Relaxed point defects in ZrSi2O6 (C2/c)

Each is one defect in a periodic cell, named by the atoms that it adds and removes. Nearby atoms may have rearranged, and its site needn't be the most stable one. Unless it was free, the lattice is the bulk crystal's, which may come from another functional.

One O vacancy (O71Si24Zr12), relaxed in r2SCAN:
107
Lattice="-1.7624 9.2017 5.076 4.6134 9.2017 15.2181 13.4254 -9.2017 -10.1618" pbc="T T T"
Zr 12.985 -8.11 -8.891
O 10.156 -4.556 -4.888
O 7.759 -2.25 -3.995
Si 8.271 -0.729 -3.852
Zr 6.263 -3.528 -3.796
O 9.812 -0.589 -3.267
O 7.332 0.018 -2.759
O 11.756 0.59 -1.833
O 11.822 -2.363 -1.481
O 6.885 2.272 -1.48
Zr 10.339 -1.081 -1.283
Si 13.297 0.729 -1.25
Si 7.396 0.752 -1.322
O 8.939 0.614 -0.743
O 6.451 0.027 -0.221
O 3.465 -0.047 0.189
O 13.371 -0.022 0.176
O 10.878 -0.559 0.694
O 5.915 4.014 0.709
O 10.953 2.47 0.893
Si 11.539 3.983 1.047
O 1.062 2.353 1.074
Zr 9.506 1.149 1.217
Si 12.415 -0.732 1.277
Si 1.521 3.881 1.317
Si 7.459 3.896 1.287
O 7.983 2.381 1.438
O 13.043 4.022 1.781
O 3.072 4.037 1.87
O 10.582 4.681 2.201
O 15.48 0.011 2.309
O 0.562 4.464 2.508
O 12.491 0.008 2.71
O 7.522 4.617 2.731
O 10.013 0.626 3.206
O 5.036 5.189 3.272
O 5.121 2.249 3.635
O 15.041 2.253 3.602
Si 10.589 5.317 3.697
Si 11.547 0.741 3.808
Si 15.538 0.728 3.754
Zr 3.628 3.525 3.842
Zr 13.542 3.529 3.765
Si 6.58 5.332 3.846
O -0.03 6.614 3.851
O 12.046 2.262 3.964
Si 0.573 5.114 4.017
O 7.076 6.857 4.007
O 17.077 0.585 4.345
O 12.122 5.187 4.31
O 2.192 5.152 4.43
O 9.657 4.563 4.811
O 6.662 4.594 5.283
O 4.182 4.023 5.818
O 14.061 4.021 5.77
O -0.793 8.613 5.808
O 14.125 6.942 6.142
O 4.282 6.977 6.14
Si 9.679 3.875 6.283
Zr 12.624 5.67 6.305
Si 4.773 8.505 6.294
Si 5.721 3.871 6.394
Si 15.594 3.897 6.373
Zr 2.787 5.709 6.365
Si 0.75 8.464 6.384
O 16.111 2.378 6.531
O 11.126 6.94 6.511
O 1.257 6.947 6.578
O 11.219 4.007 6.872
O 6.315 8.657 6.864
O 8.745 4.588 7.417
O 3.823 9.223 7.398
O 5.788 4.598 7.837
O 15.636 4.628 7.82
O 0.825 9.227 7.805
O 3.303 5.204 8.343
O 13.128 5.19 8.305
O 8.311 6.846 8.675
Zr 6.836 8.148 8.84
Si 3.875 9.931 8.848
Si 4.842 5.346 8.927
Si 8.787 5.316 8.869
Si 14.657 5.367 8.888
O 15.108 6.904 9.045
O 5.344 6.872 9.053
O 0.366 11.452 9.098
O 10.331 5.163 9.443
O 5.418 9.799 9.427
O 2.945 9.176 9.941
O 12.826 9.197 9.924
O 9.839 9.212 10.321
O 7.358 8.619 10.84
O 7.41 11.552 11.223
Si 2.993 8.455 11.385
Si 8.898 8.481 11.421
Zr 5.932 10.259 11.421
O 9.394 6.96 11.585
O 4.448 11.545 11.628
O 4.535 8.573 11.973
O 8.961 9.2 12.865
O 6.472 9.715 13.398
Zr 9.977 12.717 13.94
Si 8.01 9.901 13.977
O 8.491 11.429 14.142
O 6.08 13.855 15.103
O 3.128 13.845 15.456
Zr 3.267 17.281 19.057
